Relaxed structures from a DFT study of an adlayer of CHC on Al/Sc-terminated Al3Sc(111)

They can include metastable forms and reference structures, such as a clean host or a free molecule. Learned potentials proposed many of the starting structures, and made any amorphous part.

A slab (Al48C2HSc16), relaxed in rev-vdW-DF2 with the first 32 atoms held:
67
Lattice="11.5808 0 0 -5.7904 10.0292 0 0 0 25" pbc="T T F"
Sc 0 0 6
Al 2.895 0 6
Sc 5.79 0 6
Al 8.686 0 6
Al -1.448 2.507 6
Al 1.448 2.507 6
Al 4.343 2.507 6
Al 7.238 2.507 6
Sc -2.895 5.015 6
Al 0 5.015 6
Sc 2.895 5.015 6
Al 5.79 5.015 6
Al -4.343 7.522 6
Al -1.448 7.522 6
Al 1.448 7.522 6
Al 4.343 7.522 6
Al 1.448 0.836 8.364
Al 4.343 0.836 8.364
Al 7.238 0.836 8.364
Al 10.133 0.836 8.364
Sc 0 3.343 8.364
Al 2.895 3.343 8.364
Sc 5.79 3.343 8.364
Al 8.686 3.343 8.364
Al -1.448 5.85 8.364
Al 1.448 5.85 8.364
Al 4.343 5.85 8.364
Al 7.238 5.85 8.364
Sc -2.895 8.358 8.364
Al 0 8.358 8.364
Sc 2.895 8.358 8.364
Al 5.79 8.358 8.364
Sc 2.891 1.688 10.695
Sc 8.684 1.687 10.697
Al -2.925 6.683 10.709
Al 2.908 6.675 10.71
Sc 5.783 6.687 10.742
Al -0.006 1.718 10.776
Al 5.786 1.687 10.799
Al -1.437 4.16 10.751
Al 1.432 4.16 10.752
Al 4.374 4.157 10.762
Al 7.2 4.159 10.768
Al -4.309 9.18 10.781
Al -1.461 9.219 10.757
Al 1.45 9.21 10.762
Al 4.299 9.181 10.784
Sc -0.01 6.681 10.92
Sc -0.003 0.011 13.048
Sc -2.882 5.037 13.041
Sc 2.893 5.022 13.036
Al -1.751 7.744 13.067
Al 1.718 7.722 13.088
Al 0.002 4.654 13.222
Sc -0.009 9.964 13.18
Al 2.821 0.112 13.254
Al 8.737 0.103 13.251
Al 1.488 2.48 13.263
Al 4.367 2.538 13.267
Al 7.206 2.537 13.273
Al 10.094 2.483 13.266
Al 5.786 4.983 13.258
C -0.029 6.601 13.339
Al 4.377 7.522 13.3
Al 7.189 7.534 13.311
C -0.023 7.845 14.177
H -0.032 7.744 15.278

A slab (Al48C2HSc16), relaxed in rev-vdW-DF2 with the first 32 atoms held:
67
Lattice="11.5808 0 0 -5.7904 10.0292 0 0 0 25" pbc="T T F"
Sc 0 0 6
Al 2.895 0 6
Sc 5.79 0 6
Al 8.686 0 6
Al -1.448 2.507 6
Al 1.448 2.507 6
Al 4.343 2.507 6
Al 7.238 2.507 6
Sc -2.895 5.015 6
Al 0 5.015 6
Sc 2.895 5.015 6
Al 5.79 5.015 6
Al -4.343 7.522 6
Al -1.448 7.522 6
Al 1.448 7.522 6
Al 4.343 7.522 6
Al 1.448 0.836 8.364
Al 4.343 0.836 8.364
Al 7.238 0.836 8.364
Al 10.133 0.836 8.364
Sc 0 3.343 8.364
Al 2.895 3.343 8.364
Sc 5.79 3.343 8.364
Al 8.686 3.343 8.364
Al -1.448 5.85 8.364
Al 1.448 5.85 8.364
Al 4.343 5.85 8.364
Al 7.238 5.85 8.364
Sc -2.895 8.358 8.364
Al 0 8.358 8.364
Sc 2.895 8.358 8.364
Al 5.79 8.358 8.364
Al -0.028 1.668 10.71
Al 5.791 1.691 10.736
Al 2.895 6.718 10.74
Sc 5.796 6.703 10.717
Sc 2.9 1.683 10.763
Sc 8.671 1.678 10.759
Al 1.397 4.142 10.78
Al -1.43 4.161 10.755
Al 4.377 4.171 10.772
Al 7.206 4.178 10.771
Al -2.882 6.727 10.777
Sc 0.005 6.683 10.75
Al -4.317 9.191 10.752
Al -1.47 9.189 10.765
Al 1.464 9.179 10.759
Al 4.289 9.169 10.758
Sc 5.775 0.028 13.042
Sc 2.87 5.031 13.025
Sc 5.757 10.001 13.02
Al 1.355 2.38 13.15
Sc -2.868 5.019 13.054
Al -1.429 2.527 13.247
Al 5.814 5.019 13.192
Al 4.319 7.549 13.246
Al 1.457 7.585 13.24
Al -2.919 9.983 13.223
Al 7.198 2.543 13.282
Al 0.029 4.998 13.31
Al -4.329 7.536 13.273
Al -1.455 7.55 13.295
Al 2.876 10 13.267
Al 4.365 2.533 13.461
C 2.859 3.261 14.463
C 1.691 3.893 14.696
H 1.087 3.862 15.612

A slab (Al48C8H4Sc16), relaxed in rev-vdW-DF2 with the first 32 atoms held:
76
Lattice="11.5808 0 0 -5.7904 10.0292 0 0 0 25" pbc="T T F"
Sc 0 0 6
Al 2.895 0 6
Sc 5.79 0 6
Al 8.686 0 6
Al -1.448 2.507 6
Al 1.448 2.507 6
Al 4.343 2.507 6
Al 7.238 2.507 6
Sc -2.895 5.015 6
Al 0 5.015 6
Sc 2.895 5.015 6
Al 5.79 5.015 6
Al -4.343 7.522 6
Al -1.448 7.522 6
Al 1.448 7.522 6
Al 4.343 7.522 6
Al 1.448 0.836 8.364
Al 4.343 0.836 8.364
Al 7.238 0.836 8.364
Al 10.133 0.836 8.364
Sc 0 3.343 8.364
Al 2.895 3.343 8.364
Sc 5.79 3.343 8.364
Al 8.686 3.343 8.364
Al -1.448 5.85 8.364
Al 1.448 5.85 8.364
Al 4.343 5.85 8.364
Al 7.238 5.85 8.364
Sc -2.895 8.358 8.364
Al 0 8.358 8.364
Sc 2.895 8.358 8.364
Al 5.79 8.358 8.364
Al 7.216 4.202 10.632
Al 2.948 6.722 10.606
Al -4.356 9.127 10.633
Al 5.704 1.639 10.734
Al -0.042 1.696 10.738
Al -1.433 4.194 10.712
Al -1.386 9.166 10.719
Al 1.437 9.287 10.699
Al 1.406 4.157 10.758
Al 4.276 4.171 10.764
Al -2.882 6.665 10.841
Sc 5.786 6.662 10.834
Al 4.353 9.222 10.796
Sc 2.779 1.596 10.919
Sc 8.667 1.767 10.897
Sc 0.095 6.69 10.864
Al 6.731 2.677 12.924
Al 1.917 7.986 12.902
Al -2.739 9.417 12.941
Sc 2.657 5.365 13.032
Sc 0.429 0.087 13.07
Sc 8.578 4.63 13.099
Al -0.101 4.774 13.103
Al 4.175 2.541 13.169
C 2.561 1.294 13.344
Al -1.071 2.434 13.307
C 0.61 6.571 13.317
Al 4.506 7.731 13.297
C 8.568 2.25 13.437
Al -1.445 7.089 13.429
Al 7.292 7.31 13.428
Sc 0.04 10.02 13.354
Al 9.094 0.168 13.455
Al 5.593 5.041 13.685
C 3.826 0.807 14.143
Al 1.456 2.763 14.111
C 7.6 1.299 14.193
C 0.297 7.828 14.162
C 3.983 4.114 14.444
C 2.772 3.978 15.089
H 3.723 0.753 15.243
H 0.524 7.752 15.244
H 7.494 1.492 15.279
H 2.489 4.608 15.952

A slab (Al48C8H4Sc16), relaxed in rev-vdW-DF2 with the first 32 atoms held:
76
Lattice="11.5808 0 0 -5.7904 10.0292 0 0 0 25" pbc="T T F"
Sc 0 0 6
Al 2.895 0 6
Sc 5.79 0 6
Al 8.686 0 6
Al -1.448 2.507 6
Al 1.448 2.507 6
Al 4.343 2.507 6
Al 7.238 2.507 6
Sc -2.895 5.015 6
Al 0 5.015 6
Sc 2.895 5.015 6
Al 5.79 5.015 6
Al -4.343 7.522 6
Al -1.448 7.522 6
Al 1.448 7.522 6
Al 4.343 7.522 6
Al 1.448 0.836 8.364
Al 4.343 0.836 8.364
Al 7.238 0.836 8.364
Al 10.133 0.836 8.364
Sc 0 3.343 8.364
Al 2.895 3.343 8.364
Sc 5.79 3.343 8.364
Al 8.686 3.343 8.364
Al -1.448 5.85 8.364
Al 1.448 5.85 8.364
Al 4.343 5.85 8.364
Al 7.238 5.85 8.364
Sc -2.895 8.358 8.364
Al 0 8.358 8.364
Sc 2.895 8.358 8.364
Al 5.79 8.358 8.364
Al 7.201 4.217 10.618
Al -4.377 9.168 10.602
Al 5.724 1.615 10.69
Al -0.018 1.72 10.733
Al -1.429 4.191 10.703
Al 1.427 4.168 10.747
Al 2.941 6.71 10.655
Al -1.365 9.181 10.7
Al 1.452 9.264 10.73
Al 4.29 4.173 10.803
Sc 5.784 6.68 10.815
Al 4.354 9.233 10.799
Sc 2.841 1.605 10.907
Sc 8.653 1.756 10.857
Al -2.881 6.683 10.856
Sc 0.082 6.683 10.886
Al 6.601 2.711 12.86
Al -2.732 9.429 12.907
Al 1.851 7.943 12.958
Sc 0.392 0.116 13.054
Sc 8.55 4.628 13.066
Sc 2.668 5.328 13.107
Al -1.182 2.431 13.245
Al -0.168 4.791 13.157
Sc 5.785 0.018 13.339
C 8.467 2.257 13.342
Al 1.399 2.785 13.277
Al 7.178 7.497 13.273
Al 4.449 7.693 13.344
Al 9 0.17 13.391
C 2.457 1.184 13.449
C 0.561 6.547 13.436
Al -1.508 7.112 13.434
Al 4.021 2.734 13.53
Al 5.62 5.117 13.69
C 7.516 1.349 14.136
C 3.766 0.837 14.2
C 0.202 7.847 14.208
C 7.245 5.837 14.491
C -3.085 6.341 14.735
H 7.435 1.565 15.22
H 3.645 0.638 15.283
H 0.412 7.823 15.295
H -2.777 6.734 15.719

A slab (Al48C8H4Sc16), relaxed in rev-vdW-DF2 with the first 32 atoms held:
76
Lattice="11.5808 0 0 -5.7904 10.0292 0 0 0 25" pbc="T T F"
Sc 0 0 6
Al 2.895 0 6
Sc 5.79 0 6
Al 8.686 0 6
Al -1.448 2.507 6
Al 1.448 2.507 6
Al 4.343 2.507 6
Al 7.238 2.507 6
Sc -2.895 5.015 6
Al 0 5.015 6
Sc 2.895 5.015 6
Al 5.79 5.015 6
Al -4.343 7.522 6
Al -1.448 7.522 6
Al 1.448 7.522 6
Al 4.343 7.522 6
Al 1.448 0.836 8.364
Al 4.343 0.836 8.364
Al 7.238 0.836 8.364
Al 10.133 0.836 8.364
Sc 0 3.343 8.364
Al 2.895 3.343 8.364
Sc 5.79 3.343 8.364
Al 8.686 3.343 8.364
Al -1.448 5.85 8.364
Al 1.448 5.85 8.364
Al 4.343 5.85 8.364
Al 7.238 5.85 8.364
Sc -2.895 8.358 8.364
Al 0 8.358 8.364
Sc 2.895 8.358 8.364
Al 5.79 8.358 8.364
Al 7.223 4.212 10.623
Al 2.945 6.705 10.621
Al -4.361 9.148 10.618
Al 5.722 1.614 10.707
Al -0.019 1.7 10.741
Al -1.439 4.193 10.716
Al -1.376 9.17 10.694
Al 1.453 9.278 10.709
Al 1.399 4.144 10.759
Al 4.292 4.173 10.786
Al -2.884 6.676 10.849
Sc 5.791 6.683 10.817
Al 4.351 9.23 10.806
Sc 2.824 1.609 10.903
Sc 8.666 1.763 10.876
Sc 0.093 6.691 10.877
Al 6.698 2.676 12.887
Al 1.92 7.969 12.916
Al -2.747 9.376 12.892
Sc 0.41 0.085 13.073
Sc 8.549 4.637 13.099
Al -0.214 4.835 13.145
Sc 2.624 5.311 13.055
C 2.541 1.205 13.341
Al -1.151 2.436 13.296
Al 4.161 2.534 13.269
Al 4.505 7.732 13.305
Sc 0.026 10.014 13.338
Al 1.413 2.795 13.376
C 0.61 6.576 13.362
Al 9.069 0.174 13.478
C 8.505 2.322 13.527
Al 5.62 5.074 13.517
Al -1.475 7.122 13.474
Al 7.277 7.318 13.45
C 3.789 0.772 14.152
C 7.56 1.305 14.193
C 0.289 7.841 14.18
C 4.136 4.287 14.494
C 2.923 3.776 14.774
H 3.643 0.636 15.241
H 7.386 1.463 15.276
H 0.522 7.788 15.261
H 2.587 3.357 15.736

A slab (Al48C8H4Sc16), relaxed in rev-vdW-DF2 with the first 32 atoms held:
76
Lattice="11.5808 0 0 -5.7904 10.0292 0 0 0 25" pbc="T T F"
Sc 0 0 6
Al 2.895 0 6
Sc 5.79 0 6
Al 8.686 0 6
Al -1.448 2.507 6
Al 1.448 2.507 6
Al 4.343 2.507 6
Al 7.238 2.507 6
Sc -2.895 5.015 6
Al 0 5.015 6
Sc 2.895 5.015 6
Al 5.79 5.015 6
Al -4.343 7.522 6
Al -1.448 7.522 6
Al 1.448 7.522 6
Al 4.343 7.522 6
Al 1.448 0.836 8.364
Al 4.343 0.836 8.364
Al 7.238 0.836 8.364
Al 10.133 0.836 8.364
Sc 0 3.343 8.364
Al 2.895 3.343 8.364
Sc 5.79 3.343 8.364
Al 8.686 3.343 8.364
Al -1.448 5.85 8.364
Al 1.448 5.85 8.364
Al 4.343 5.85 8.364
Al 7.238 5.85 8.364
Sc -2.895 8.358 8.364
Al 0 8.358 8.364
Sc 2.895 8.358 8.364
Al 5.79 8.358 8.364
Al 4.317 4.121 10.645
Sc 8.729 1.694 10.715
Al 1.519 4.213 10.699
Al 7.26 4.151 10.716
Sc 0.021 6.694 10.701
Al 2.87 6.776 10.718
Al -4.436 9.161 10.656
Al -1.433 9.162 10.711
Al 1.413 9.212 10.731
Al 5.777 1.69 10.808
Al 0.009 1.79 10.773
Al -1.43 4.219 10.761
Al -2.928 6.725 10.813
Sc 2.847 1.586 10.885
Sc 5.704 6.602 10.923
Al 4.327 9.238 10.862
Sc 3.248 5.277 13.009
Sc 0.353 0.315 13.13
Al 7.358 2.337 13.137
Al 5.898 4.466 13.081
Al 0.291 5.152 13.116
Al -2.776 9.442 13.05
Al 8.557 0.04 13.2
Al 4.267 2.53 13.245
Al 1.516 2.92 13.201
Sc 8.611 5.028 13.171
Al 7.178 7.528 13.151
Al 1.511 7.613 13.246
Sc -0.121 10.026 13.173
Al -1.338 2.569 13.322
Al -1.231 7.319 13.308
C 5.449 6.368 13.415
C 2.496 1.266 13.502
Al 4.222 7.864 13.55
C 3.795 0.876 14.235
C 6.712 5.925 14.221
C -1.207 4.191 14.357
C 4.427 9.509 14.461
C 10.182 0.832 14.605
C -1.201 5.533 14.632
H 3.737 0.778 15.334
H 6.62 5.904 15.32
H 9.767 1.335 15.497
H -0.9 5.958 15.603

A slab (Al48C12H6Sc16), relaxed in rev-vdW-DF2 with the first 32 atoms held:
82
Lattice="11.5808 0 0 -5.7904 10.0292 0 0 0 25" pbc="T T F"
Sc 0 0 6
Al 2.895 0 6
Sc 5.79 0 6
Al 8.686 0 6
Al -1.448 2.507 6
Al 1.448 2.507 6
Al 4.343 2.507 6
Al 7.238 2.507 6
Sc -2.895 5.015 6
Al 0 5.015 6
Sc 2.895 5.015 6
Al 5.79 5.015 6
Al -4.343 7.522 6
Al -1.448 7.522 6
Al 1.448 7.522 6
Al 4.343 7.522 6
Al 1.448 0.836 8.364
Al 4.343 0.836 8.364
Al 7.238 0.836 8.364
Al 10.133 0.836 8.364
Sc 0 3.343 8.364
Al 2.895 3.343 8.364
Sc 5.79 3.343 8.364
Al 8.686 3.343 8.364
Al -1.448 5.85 8.364
Al 1.448 5.85 8.364
Al 4.343 5.85 8.364
Al 7.238 5.85 8.364
Sc -2.895 8.358 8.364
Al 0 8.358 8.364
Sc 2.895 8.358 8.364
Al 5.79 8.358 8.364
Al 7.235 4.212 10.597
Al 2.957 6.726 10.649
Al -4.373 9.154 10.603
Al 5.687 1.63 10.725
Al -0.053 1.686 10.68
Al -1.435 4.19 10.693
Al -1.387 9.173 10.723
Al 1.408 9.26 10.701
Al 1.421 4.17 10.769
Al 4.268 4.178 10.751
Al -2.873 6.68 10.84
Sc 5.794 6.661 10.815
Al 4.349 9.217 10.814
Sc 2.776 1.614 10.903
Sc 8.629 1.719 10.914
Sc 0.097 6.665 10.929
Al 6.675 2.766 12.863
Al -2.725 9.517 12.946
Al -1.151 2.514 13.048
Al 1.902 8.016 12.957
Sc 0.423 0.177 13.051
Sc 8.593 4.689 13.081
Sc 2.712 5.336 13.095
Al 4.126 2.608 13.174
Al 0.044 4.698 13.223
Al 7.214 7.52 13.241
Al 4.479 7.697 13.222
C 8.51 2.263 13.28
C 0.554 6.587 13.329
Sc 5.827 0.06 13.387
C 2.516 1.385 13.412
Al -1.443 7.146 13.395
Al 9.134 0.217 13.815
Al 5.693 5.112 13.944
C 3.826 0.868 14.161
C 7.58 1.427 14.19
C 0.276 7.849 14.2
C 4.056 4.12 14.523
C 7.351 5.927 14.537
C 10.77 1.18 14.585
Al 1.524 2.702 14.634
C -2.957 6.397 14.74
H 7.486 1.788 15.234
H 3.759 0.79 15.266
C 2.949 3.965 15.327
H 0.475 7.746 15.286
C 0.134 1.507 15.496
H -2.625 6.815 15.708
H 2.82 4.582 16.236
H 0.169 1.002 16.478

A slab (Al48C12H6Sc16), relaxed in rev-vdW-DF2 with the first 32 atoms held:
82
Lattice="11.5808 0 0 -5.7904 10.0292 0 0 0 25" pbc="T T F"
Sc 0 0 6
Al 2.895 0 6
Sc 5.79 0 6
Al 8.686 0 6
Al -1.448 2.507 6
Al 1.448 2.507 6
Al 4.343 2.507 6
Al 7.238 2.507 6
Sc -2.895 5.015 6
Al 0 5.015 6
Sc 2.895 5.015 6
Al 5.79 5.015 6
Al -4.343 7.522 6
Al -1.448 7.522 6
Al 1.448 7.522 6
Al 4.343 7.522 6
Al 1.448 0.836 8.364
Al 4.343 0.836 8.364
Al 7.238 0.836 8.364
Al 10.133 0.836 8.364
Sc 0 3.343 8.364
Al 2.895 3.343 8.364
Sc 5.79 3.343 8.364
Al 8.686 3.343 8.364
Al -1.448 5.85 8.364
Al 1.448 5.85 8.364
Al 4.343 5.85 8.364
Al 7.238 5.85 8.364
Sc -2.895 8.358 8.364
Al 0 8.358 8.364
Sc 2.895 8.358 8.364
Al 5.79 8.358 8.364
Al 7.227 4.207 10.623
Al 2.934 6.685 10.608
Al -4.363 9.161 10.594
Al 5.706 1.641 10.729
Al -0.054 1.71 10.715
Al -1.443 4.19 10.706
Al -1.371 9.199 10.681
Al 1.42 9.285 10.704
Al 1.39 4.163 10.756
Al 4.272 4.181 10.763
Sc 5.797 6.671 10.832
Al 4.357 9.22 10.808
Sc 2.782 1.623 10.914
Sc 8.657 1.748 10.917
Al -2.88 6.676 10.855
Sc 0.082 6.7 10.887
Al 6.711 2.713 12.893
Al 1.829 7.95 12.912
Al -2.714 9.481 12.87
Sc 0.416 0.122 13.031
Sc 8.571 4.665 13.106
Al -0.089 4.755 13.084
Sc 2.636 5.317 13.057
Al 4.158 2.573 13.193
Al 4.409 7.591 13.155
Al -1.099 2.474 13.271
Al 7.156 7.545 13.317
Sc 5.807 0.023 13.376
C 2.543 1.314 13.359
C 8.555 2.206 13.418
C 0.533 6.555 13.368
Al -1.497 7.129 13.438
Al 8.909 0.153 13.472
Al 5.618 5.039 13.965
C 3.809 0.823 14.143
Al 1.429 2.762 14.146
C 7.521 1.37 14.224
C 0.226 7.829 14.207
C 3.952 4.075 14.525
C 7.278 5.878 14.522
C 4.554 9.402 14.481
C 5.623 8.615 14.704
C -3.072 6.434 14.76
H 3.716 0.749 15.244
C 2.735 3.95 15.167
H 7.432 1.612 15.3
H 0.456 7.754 15.288
H 5.848 8.041 15.615
H -2.768 6.848 15.738
H 2.473 4.545 16.061

A slab (Al48C12H6Sc16), relaxed in rev-vdW-DF2 with the first 32 atoms held:
82
Lattice="11.5808 0 0 -5.7904 10.0292 0 0 0 25" pbc="T T F"
Sc 0 0 6
Al 2.895 0 6
Sc 5.79 0 6
Al 8.686 0 6
Al -1.448 2.507 6
Al 1.448 2.507 6
Al 4.343 2.507 6
Al 7.238 2.507 6
Sc -2.895 5.015 6
Al 0 5.015 6
Sc 2.895 5.015 6
Al 5.79 5.015 6
Al -4.343 7.522 6
Al -1.448 7.522 6
Al 1.448 7.522 6
Al 4.343 7.522 6
Al 1.448 0.836 8.364
Al 4.343 0.836 8.364
Al 7.238 0.836 8.364
Al 10.133 0.836 8.364
Sc 0 3.343 8.364
Al 2.895 3.343 8.364
Sc 5.79 3.343 8.364
Al 8.686 3.343 8.364
Al -1.448 5.85 8.364
Al 1.448 5.85 8.364
Al 4.343 5.85 8.364
Al 7.238 5.85 8.364
Sc -2.895 8.358 8.364
Al 0 8.358 8.364
Sc 2.895 8.358 8.364
Al 5.79 8.358 8.364
Al 5.733 1.614 10.691
Al -1.441 4.216 10.697
Al 1.492 4.194 10.689
Al 4.302 4.158 10.68
Al 7.224 4.214 10.667
Sc 0.031 6.664 10.746
Al 2.874 6.782 10.705
Al -4.392 9.15 10.65
Al -1.383 9.157 10.727
Al 0.03 1.756 10.768
Al -2.9 6.677 10.809
Al 1.473 9.225 10.774
Al 4.381 9.242 10.752
Sc 2.845 1.582 10.891
Sc 8.744 1.722 10.903
Sc 5.705 6.678 10.975
Al 6.888 2.507 12.797
Sc 3.018 5.285 13.023
Al -2.701 9.465 13.035
Sc 0.373 0.176 13.111
Al 5.745 4.691 13.115
Al 0.096 5.045 13.084
Al -4.161 7.448 13.087
Al 1.383 7.597 13.128
Al 1.37 2.817 13.168
Sc 8.62 4.79 13.185
Al 3.018 9.895 13.168
Sc 5.773 0.064 13.281
C 8.689 1.948 13.322
Al 4.148 2.629 13.272
Al -1.274 7.292 13.348
C 2.518 1.265 13.45
C 5.631 6.632 13.552
C 7.605 1.222 14.139
C 3.798 0.915 14.247
Al -1.208 2.429 14.286
C 6.871 5.916 14.251
C -1.218 4.348 14.538
C 2.289 6.704 14.603
C 4.416 9.521 14.644
Al 4.362 7.567 14.729
C -1.246 5.696 14.78
C 10.699 0.625 15.237
H 7.619 1.328 15.241
H 3.684 0.842 15.344
H 6.892 5.915 15.356
C 3.055 6.439 15.661
H -1.167 6.126 15.796
H 11.24 0.57 16.2
H 2.805 5.854 16.555

A slab (Al48C12H6Sc16), relaxed in rev-vdW-DF2 with the first 32 atoms held:
82
Lattice="11.5808 0 0 -5.7904 10.0292 0 0 0 25" pbc="T T F"
Sc 0 0 6
Al 2.895 0 6
Sc 5.79 0 6
Al 8.686 0 6
Al -1.448 2.507 6
Al 1.448 2.507 6
Al 4.343 2.507 6
Al 7.238 2.507 6
Sc -2.895 5.015 6
Al 0 5.015 6
Sc 2.895 5.015 6
Al 5.79 5.015 6
Al -4.343 7.522 6
Al -1.448 7.522 6
Al 1.448 7.522 6
Al 4.343 7.522 6
Al 1.448 0.836 8.364
Al 4.343 0.836 8.364
Al 7.238 0.836 8.364
Al 10.133 0.836 8.364
Sc 0 3.343 8.364
Al 2.895 3.343 8.364
Sc 5.79 3.343 8.364
Al 8.686 3.343 8.364
Al -1.448 5.85 8.364
Al 1.448 5.85 8.364
Al 4.343 5.85 8.364
Al 7.238 5.85 8.364
Sc -2.895 8.358 8.364
Al 0 8.358 8.364
Sc 2.895 8.358 8.364
Al 5.79 8.358 8.364
Al 7.216 4.209 10.597
Al 2.953 6.711 10.62
Al 5.686 1.64 10.724
Al -0.049 1.665 10.722
Al -1.431 4.175 10.712
Al -2.83 6.626 10.715
Al -4.341 9.136 10.662
Al -1.362 9.161 10.698
Al 1.415 9.282 10.696
Sc 2.793 1.645 10.815
Al 1.393 4.152 10.787
Al 4.274 4.176 10.787
Al 4.387 9.244 10.755
Sc 0.106 6.664 10.905
Sc 8.612 1.744 10.96
Sc 5.815 6.641 11.007
Al -2.661 9.673 12.821
Al 6.601 2.81 12.875
Sc 8.563 4.689 13.046
Al 1.83 8.081 12.954
Al -1.177 2.502 13.109
Sc 2.606 5.382 13.082
Al -3.961 7.533 13.105
Al 4.316 7.917 13.064
Sc 0.422 0.087 13.197
Al 3.997 2.645 13.195
C 8.455 2.345 13.344
Al -0.089 4.757 13.258
Al -1.402 7.21 13.336
Sc 5.807 0.125 13.412
C 0.596 6.596 13.378
C 2.447 1.377 13.492
C 5.876 6.686 13.472
Al 9.002 0.314 13.901
Al 5.536 4.879 14.065
C 3.794 0.898 14.202
C 7.485 1.539 14.249
C 0.263 7.887 14.218
C 5.964 8.024 14.22
C 3.807 4.138 14.574
C 10.651 1.17 14.661
Al 1.382 2.629 14.705
H 3.756 0.762 15.301
H 7.356 1.929 15.278
H 0.453 7.813 15.305
H 5.92 8.004 15.324
C 2.682 3.99 15.357
C 0.028 1.431 15.581
H 2.515 4.659 16.223
H 0.023 0.931 16.566

A slab (Al48C16H8Sc16), relaxed in rev-vdW-DF2 with the first 32 atoms held:
88
Lattice="11.5808 0 0 -5.7904 10.0292 0 0 0 25" pbc="T T F"
Sc 0 0 6
Al 2.895 0 6
Sc 5.79 0 6
Al 8.686 0 6
Al -1.448 2.507 6
Al 1.448 2.507 6
Al 4.343 2.507 6
Al 7.238 2.507 6
Sc -2.895 5.015 6
Al 0 5.015 6
Sc 2.895 5.015 6
Al 5.79 5.015 6
Al -4.343 7.522 6
Al -1.448 7.522 6
Al 1.448 7.522 6
Al 4.343 7.522 6
Al 1.448 0.836 8.364
Al 4.343 0.836 8.364
Al 7.238 0.836 8.364
Al 10.133 0.836 8.364
Sc 0 3.343 8.364
Al 2.895 3.343 8.364
Sc 5.79 3.343 8.364
Al 8.686 3.343 8.364
Al -1.448 5.85 8.364
Al 1.448 5.85 8.364
Al 4.343 5.85 8.364
Al 7.238 5.85 8.364
Sc -2.895 8.358 8.364
Al 0 8.358 8.364
Sc 2.895 8.358 8.364
Al 5.79 8.358 8.364
Al -1.55 4.228 10.632
Al 4.249 4.243 10.632
Al 1.345 9.242 10.633
Al -4.436 9.257 10.633
Al 0 1.657 10.737
Al 5.816 1.729 10.687
Al 1.41 4.128 10.687
Al 7.25 4.186 10.737
Al -2.87 6.744 10.687
Al 2.895 6.672 10.737
Al 4.305 9.142 10.687
Al -1.436 9.201 10.737
Sc 2.933 1.649 10.989
Sc 8.724 1.65 10.989
Sc 0.038 6.664 10.988
Sc 5.828 6.663 10.989
Al -0.472 4.495 12.95
Al 4.556 3.175 12.95
Al -4.129 8.19 12.95
Al 2.423 9.51 12.95
Sc 11.037 0.071 13.235
Sc 5.457 0.436 13.235
Al 1.194 2.434 13.188
Al 7.174 2.764 13.188
Sc 2.351 5.086 13.235
Sc 8.352 5.45 13.235
Al 4.089 7.449 13.188
Al -1.511 7.777 13.189
C 8.841 1.364 13.401
C 3.239 1.691 13.403
C 0.156 6.377 13.405
C 6.135 6.705 13.403
C 7.518 1.004 14.095
C 2.89 3.017 14.095
C -1.168 6.016 14.096
C 5.786 8.032 14.095
Al 2.865 0.11 14.612
Al 10.022 2.478 14.611
Al 5.76 5.124 14.612
Al 1.338 7.493 14.612
C 0.236 1.504 14.776
C 7.501 4.057 14.776
C 3.132 6.518 14.777
C -1.184 9.072 14.776
H 7.518 0.929 15.201
H 2.956 3.056 15.202
H -1.17 5.939 15.202
H 5.851 8.07 15.201
C 1.095 0.697 15.482
C 8.629 3.717 15.482
C 3.991 5.712 15.483
C -0.056 8.733 15.482
H 0.787 0.328 16.479
H 8.794 4.166 16.479
H 3.684 5.343 16.479
H 0.111 9.184 16.479

A slab (Al48C16H8Sc16), relaxed in rev-vdW-DF2 with the first 32 atoms held:
88
Lattice="11.5808 0 0 -5.7904 10.0292 0 0 0 25" pbc="T T F"
Sc 0 0 6
Al 2.895 0 6
Sc 5.79 0 6
Al 8.686 0 6
Al -1.448 2.507 6
Al 1.448 2.507 6
Al 4.343 2.507 6
Al 7.238 2.507 6
Sc -2.895 5.015 6
Al 0 5.015 6
Sc 2.895 5.015 6
Al 5.79 5.015 6
Al -4.343 7.522 6
Al -1.448 7.522 6
Al 1.448 7.522 6
Al 4.343 7.522 6
Al 1.448 0.836 8.364
Al 4.343 0.836 8.364
Al 7.238 0.836 8.364
Al 10.133 0.836 8.364
Sc 0 3.343 8.364
Al 2.895 3.343 8.364
Sc 5.79 3.343 8.364
Al 8.686 3.343 8.364
Al -1.448 5.85 8.364
Al 1.448 5.85 8.364
Al 4.343 5.85 8.364
Al 7.238 5.85 8.364
Sc -2.895 8.358 8.364
Al 0 8.358 8.364
Sc 2.895 8.358 8.364
Al 5.79 8.358 8.364
Al 2.897 6.665 10.594
Al -4.377 9.129 10.603
Al -1.326 9.203 10.639
Al 5.74 1.599 10.693
Al -1.452 4.23 10.718
Al 1.407 4.152 10.741
Al 7.182 4.229 10.662
Al -2.909 6.62 10.725
Al 1.469 9.282 10.718
Al -0.005 1.726 10.777
Sc 8.696 1.786 10.831
Al 4.268 4.167 10.765
Al 4.363 9.268 10.75
Sc 2.812 1.591 10.887
Sc 0.058 6.724 10.999
Sc 5.708 6.704 11.026
Al 6.824 2.542 12.829
Al 2.072 7.904 12.886
Al -2.57 9.389 12.854
Al -3.993 7.388 13.003
Sc 0.453 0.048 13.092
Al -0.153 4.774 13.108
Sc 2.626 5.241 13.077
Al 9.039 0.209 13.179
Al 4.22 2.406 13.202
Sc 8.551 4.68 13.226
C 2.573 1.168 13.314
Al 1.335 2.703 13.312
Al 5.574 4.781 13.345
C 8.674 2.212 13.431
C 0.662 6.559 13.36
Sc 0.153 9.941 13.403
C 5.749 6.79 13.467
Al -1.322 7.205 13.928
C 3.819 0.731 14.172
C 7.625 1.272 14.155
C 6.872 6.009 14.245
C 0.531 7.802 14.264
C 4.109 4.123 14.433
Al 4.388 7.78 14.512
Al -1.259 2.541 14.578
C 4.616 9.755 14.605
C 2.903 3.615 14.695
C -1.347 4.487 14.796
C -1.75 5.712 15.22
H 3.658 0.608 15.258
H 7.541 1.369 15.257
H 6.885 6.101 15.346
H 0.943 7.703 15.287
C 10.723 0.778 15.431
H 2.585 3.091 15.612
C 3.631 6.94 16.086
H -2.21 5.863 16.214
H 11.228 0.594 16.397
C 3.024 6.457 17.032
H 2.512 6.024 17.868
